Relaxed structures: HgIn4P4S

In HgIn4P4S, every S atom was replaced by Se or Te. Each began in the structure of HgIn4P4S, and the atoms and the lattice relaxed within its symmetry.

HgIn4P4S (R3m), relaxed in r2SCAN:
{"group": "R3m", "cell": {"a": 4.176, "c": 51.279}, "sites": [["Hg", "3a", 0, 0, 0.9999], ["In", "3a", 0, 0, 0.2024], ["In", "3a", 0, 0, 0.4031], ["In", "3a", 0, 0, 0.6024], ["In", "3a", 0, 0, 0.8026], ["P", "3a", 0, 0, 0.1524], ["P", "3a", 0, 0, 0.5523], ["P", "3a", 0, 0, 0.7526], ["P", "3a", 0, 0, 0.9519], ["S", "3a", 0, 0, 0.3546]]}

HgIn4P4S (R3m), relaxed in PBEsol:
{"group": "R3m", "cell": {"a": 4.155, "c": 50.938}, "sites": [["Hg", "3a", 0, 0, 0.0003], ["In", "3a", 0, 0, 0.2025], ["In", "3a", 0, 0, 0.4029], ["In", "3a", 0, 0, 0.6025], ["In", "3a", 0, 0, 0.8025], ["P", "3a", 0, 0, 0.1524], ["P", "3a", 0, 0, 0.5524], ["P", "3a", 0, 0, 0.7524], ["P", "3a", 0, 0, 0.9521], ["S", "3a", 0, 0, 0.3541]]}

HgIn4P4Se (R3m), relaxed in PBEsol:
{"group": "R3m", "cell": {"a": 4.177, "c": 51.587}, "sites": [["Hg", "3a", 0, 0, 0.9981], ["In", "3a", 0, 0, 0.2025], ["In", "3a", 0, 0, 0.4048], ["In", "3a", 0, 0, 0.6015], ["In", "3a", 0, 0, 0.8035], ["P", "3a", 0, 0, 0.1529], ["P", "3a", 0, 0, 0.5519], ["P", "3a", 0, 0, 0.754], ["P", "3a", 0, 0, 0.9506], ["Se", "3a", 0, 0, 0.3544]]}

HgIn4P4Te (R3m), relaxed in PBEsol:
{"group": "R3m", "cell": {"a": 4.213, "c": 52.61}, "sites": [["Hg", "3a", 0, 0, 0.9948], ["In", "3a", 0, 0, 0.2024], ["In", "3a", 0, 0, 0.4078], ["In", "3a", 0, 0, 0.5998], ["In", "3a", 0, 0, 0.8051], ["P", "3a", 0, 0, 0.1538], ["P", "3a", 0, 0, 0.5511], ["P", "3a", 0, 0, 0.7564], ["P", "3a", 0, 0, 0.9484], ["Te", "3a", 0, 0, 0.3546]]}

HgIn4P4Se (R3m), held on the lattice of HgIn4P4S, relaxed in r2SCAN:
{"group": "R3m", "cell": {"a": 4.176, "c": 51.28}, "sites": [["Hg", "3a", 0, 0, 0.998], ["In", "3a", 0, 0, 0.2025], ["In", "3a", 0, 0, 0.4051], ["In", "3a", 0, 0, 0.6014], ["In", "3a", 0, 0, 0.8036], ["P", "3a", 0, 0, 0.1529], ["P", "3a", 0, 0, 0.5517], ["P", "3a", 0, 0, 0.754], ["P", "3a", 0, 0, 0.9503], ["Se", "3a", 0, 0, 0.3546]]}

HgIn4P4Se (R3m), held on the lattice of HgIn4P4S, relaxed in PBEsol:
{"group": "R3m", "cell": {"a": 4.155, "c": 50.937}, "sites": [["Hg", "3a", 0, 0, 0.0017], ["In", "3a", 0, 0, 0.1964], ["In", "3a", 0, 0, 0.3985], ["In", "3a", 0, 0, 0.595], ["In", "3a", 0, 0, 0.7975], ["P", "3a", 0, 0, 0.0495], ["P", "3a", 0, 0, 0.2461], ["P", "3a", 0, 0, 0.4482], ["P", "3a", 0, 0, 0.8472], ["Se", "3a", 0, 0, 0.6457]]}
